Relaxed structures from a DFT study of Rh (Fm-3m); in hydrostatic tension

They can include metastable forms, forms that only their symmetry keeps from distorting, and reference structures, such as a clean host or a free molecule. Many lattices were held, and may come from another functional.

The crystal (Rh), relaxed in r2SCAN with its hydrostatic tensile strain held at 0.8%:
{"group": "Fm-3m", "cell": {"a": 3.831}, "sites": [["Rh", "4a", 0, 0, 0]]}

The crystal (Rh), relaxed in r2SCAN with its hydrostatic tensile strain held at 2%:
{"group": "Fm-3m", "cell": {"a": 3.876}, "sites": [["Rh", "4a", 0, 0, 0]]}

The crystal (Rh), relaxed in r2SCAN with its hydrostatic tensile strain held at 4%:
{"group": "Fm-3m", "cell": {"a": 3.952}, "sites": [["Rh", "4a", 0, 0, 0]]}

The crystal (Rh), relaxed in r2SCAN with its hydrostatic tensile strain held at 6%:
{"group": "Fm-3m", "cell": {"a": 4.028}, "sites": [["Rh", "4a", 0, 0, 0]]}

The crystal (Rh), relaxed in r2SCAN with its hydrostatic tensile strain held at 8%:
{"group": "Fm-3m", "cell": {"a": 4.104}, "sites": [["Rh", "4a", 0, 0, 0]]}

The crystal (Rh), relaxed in r2SCAN with its hydrostatic tensile strain held at 10%:
{"group": "Fm-3m", "cell": {"a": 4.18}, "sites": [["Rh", "4a", 0, 0, 0]]}

The crystal (Rh), relaxed in r2SCAN with its hydrostatic tensile strain held at 12%:
{"group": "Fm-3m", "cell": {"a": 4.256}, "sites": [["Rh", "4a", 0, 0, 0]]}

The crystal (Rh), relaxed in r2SCAN with its hydrostatic tensile strain held at 14%:
{"group": "Fm-3m", "cell": {"a": 4.332}, "sites": [["Rh", "4a", 0, 0, 0]]}

The crystal (Rh), relaxed in r2SCAN with its hydrostatic tensile strain held at 16%:
{"group": "Fm-3m", "cell": {"a": 4.408}, "sites": [["Rh", "4a", 0, 0, 0]]}

The crystal (Rh), relaxed in r2SCAN with its hydrostatic tensile strain held at 18%:
{"group": "Fm-3m", "cell": {"a": 4.484}, "sites": [["Rh", "4a", 0, 0, 0]]}

The crystal (Rh), relaxed in PBEsol with its hydrostatic tensile strain held at 0.8%:
{"group": "Fm-3m", "cell": {"a": 3.811}, "sites": [["Rh", "4a", 0, 0, 0]]}

The crystal (Rh), relaxed in PBEsol with its hydrostatic tensile strain held at 2%:
{"group": "Fm-3m", "cell": {"a": 3.856}, "sites": [["Rh", "4a", 0, 0, 0]]}

The crystal (Rh), relaxed in PBEsol with its hydrostatic tensile strain held at 4%:
{"group": "Fm-3m", "cell": {"a": 3.931}, "sites": [["Rh", "4a", 0, 0, 0]]}

The crystal (Rh), relaxed in PBEsol with its hydrostatic tensile strain held at 6%:
{"group": "Fm-3m", "cell": {"a": 4.007}, "sites": [["Rh", "4a", 0, 0, 0]]}

The crystal (Rh), relaxed in PBEsol with its hydrostatic tensile strain held at 8%:
{"group": "Fm-3m", "cell": {"a": 4.083}, "sites": [["Rh", "4a", 0, 0, 0]]}

The crystal (Rh), relaxed in PBEsol with its hydrostatic tensile strain held at 10%:
{"group": "Fm-3m", "cell": {"a": 4.158}, "sites": [["Rh", "4a", 0, 0, 0]]}

The crystal (Rh), relaxed in PBEsol with its hydrostatic tensile strain held at 12%:
{"group": "Fm-3m", "cell": {"a": 4.234}, "sites": [["Rh", "4a", 0, 0, 0]]}

The crystal (Rh), relaxed in PBEsol with its hydrostatic tensile strain held at 14%:
{"group": "Fm-3m", "cell": {"a": 4.309}, "sites": [["Rh", "4a", 0, 0, 0]]}

The crystal (Rh), relaxed in PBEsol with its hydrostatic tensile strain held at 16%:
{"group": "Fm-3m", "cell": {"a": 4.385}, "sites": [["Rh", "4a", 0, 0, 0]]}

The crystal (Rh), relaxed in PBEsol with its hydrostatic tensile strain held at 18%:
{"group": "Fm-3m", "cell": {"a": 4.461}, "sites": [["Rh", "4a", 0, 0, 0]]}

The crystal (Rh), relaxed in RPBE with its hydrostatic tensile strain held at 0.8%:
{"group": "Fm-3m", "cell": {"a": 3.884}, "sites": [["Rh", "4a", 0, 0, 0]]}

The crystal (Rh), relaxed in RPBE with its hydrostatic tensile strain held at 2%:
{"group": "Fm-3m", "cell": {"a": 3.93}, "sites": [["Rh", "4a", 0, 0, 0]]}

The crystal (Rh), relaxed in RPBE with its hydrostatic tensile strain held at 4%:
{"group": "Fm-3m", "cell": {"a": 4.008}, "sites": [["Rh", "4a", 0, 0, 0]]}

The crystal (Rh), relaxed in RPBE with its hydrostatic tensile strain held at 6%:
{"group": "Fm-3m", "cell": {"a": 4.085}, "sites": [["Rh", "4a", 0, 0, 0]]}

The crystal (Rh), relaxed in RPBE with its hydrostatic tensile strain held at 8%:
{"group": "Fm-3m", "cell": {"a": 4.162}, "sites": [["Rh", "4a", 0, 0, 0]]}

The crystal (Rh), relaxed in RPBE with its hydrostatic tensile strain held at 10%:
{"group": "Fm-3m", "cell": {"a": 4.239}, "sites": [["Rh", "4a", 0, 0, 0]]}

The crystal (Rh), relaxed in RPBE with its hydrostatic tensile strain held at 12%:
{"group": "Fm-3m", "cell": {"a": 4.316}, "sites": [["Rh", "4a", 0, 0, 0]]}

The crystal (Rh), relaxed in RPBE with its hydrostatic tensile strain held at 14%:
{"group": "Fm-3m", "cell": {"a": 4.393}, "sites": [["Rh", "4a", 0, 0, 0]]}

The crystal (Rh), relaxed in RPBE with its hydrostatic tensile strain held at 16%:
{"group": "Fm-3m", "cell": {"a": 4.47}, "sites": [["Rh", "4a", 0, 0, 0]]}
